Relaxed surfaces of PrPdAu (C2/m)

Miller indices refer to the conventional cell with roughly a = 10.5 Å, b = 4.3 Å, c = 7.3 Å, beta = 124.8°. A slab's termination, or an adsorbate's site, needn't be the most stable one. Unless it was free, the lattice is the bulk crystal's, which may come from another functional.

A (001) slab (4 Au, 4 Pd and 4 Pr atoms), relaxed in r2SCAN:
12
Lattice="4.2164 0 0 -2.1082 5.1991 0 0 0 26.7655" pbc="T T F"
Au 2.108 5.065 8.069
Pr 2.108 1.851 9.133
Pd 0 4.003 9.337
Pd 0 2.284 11.358
Pr 2.108 4.51 11.62
Au 2.108 1.387 12.858
Au 0 3.812 13.908
Pr 0 0.69 15.146
Pd 2.108 2.915 15.408
Pd 2.108 1.196 17.428
Pr 0 3.348 17.632
Au 0 0.134 18.697

A (001) slab with CO added as an adsorbate (8 Au, 1 C, 1 O, 8 Pd and 8 Pr atoms), relaxed in r2SCAN with the first 18 atoms held:
26
Lattice="2.1082 5.1991 0 -6.3246 5.1991 0 0 0 26.7655" pbc="T T F"
Au -2.108 5.065 6.819
Au -4.216 10.265 6.819
Pr -2.108 1.851 7.883
Pr -4.216 7.051 7.883
Pd -4.216 4.003 8.087
Pd 0 4.003 8.087
Pd 0 2.284 10.108
Pd -2.108 7.483 10.108
Pr -2.108 4.51 10.37
Pr -4.216 9.709 10.37
Au -4.216 6.586 11.608
Au 0 6.586 11.608
Au -4.216 3.812 12.658
Au 0 3.812 12.658
Pr 0 0.69 13.896
Pr -2.108 5.889 13.896
Pd -2.108 2.915 14.158
Pd -4.216 8.114 14.158
Pd -4.265 6.374 16.174
Pd 0.057 6.429 16.182
Pr -2.106 8.539 16.399
Pr 0.032 3.359 16.475
Au -2.1 5.369 17.397
Au 0.015 0.132 17.565
C 0.502 4.072 18.98
O 0.563 4.282 20.104

A (001) slab with CO added as an adsorbate (8 Au, 1 C, 1 O, 8 Pd and 8 Pr atoms), relaxed in r2SCAN with the first 18 atoms held:
26
Lattice="2.1082 5.1991 0 -6.3246 5.1991 0 0 0 26.7655" pbc="T T F"
Au -2.108 5.065 6.819
Au -4.216 10.265 6.819
Pr -2.108 1.851 7.883
Pr -4.216 7.051 7.883
Pd -4.216 4.003 8.087
Pd 0 4.003 8.087
Pd 0 2.284 10.108
Pd -2.108 7.483 10.108
Pr -2.108 4.51 10.37
Pr -4.216 9.709 10.37
Au -4.216 6.586 11.608
Au 0 6.586 11.608
Au -4.216 3.812 12.658
Au 0 3.812 12.658
Pr 0 0.69 13.896
Pr -2.108 5.889 13.896
Pd -2.108 2.915 14.158
Pd -4.216 8.114 14.158
Pd -0.16 6.393 16.139
Pd -4.029 6.505 16.307
Pr -0.022 3.292 16.489
Pr -4.075 3.421 16.528
Au -0.016 0.178 17.124
Au -1.992 5.232 17.692
C -4.296 7.828 17.988
O -3.426 7.842 18.794
